Relaxed crystal structures

Pt5In (Cmmm), relaxed in BEEF-vdW:
{"group": "Cmmm", "cell": {"a": 4.081, "b": 12.126, "c": 4.031}, "sites": [["Pt", "2a", 0, 0, 0], ["Pt", "4i", 0, 0.3303, 0], ["Pt", "4j", 0, 0.1652, 0.5], ["In", "2c", 0.5, 0, 0.5]]}
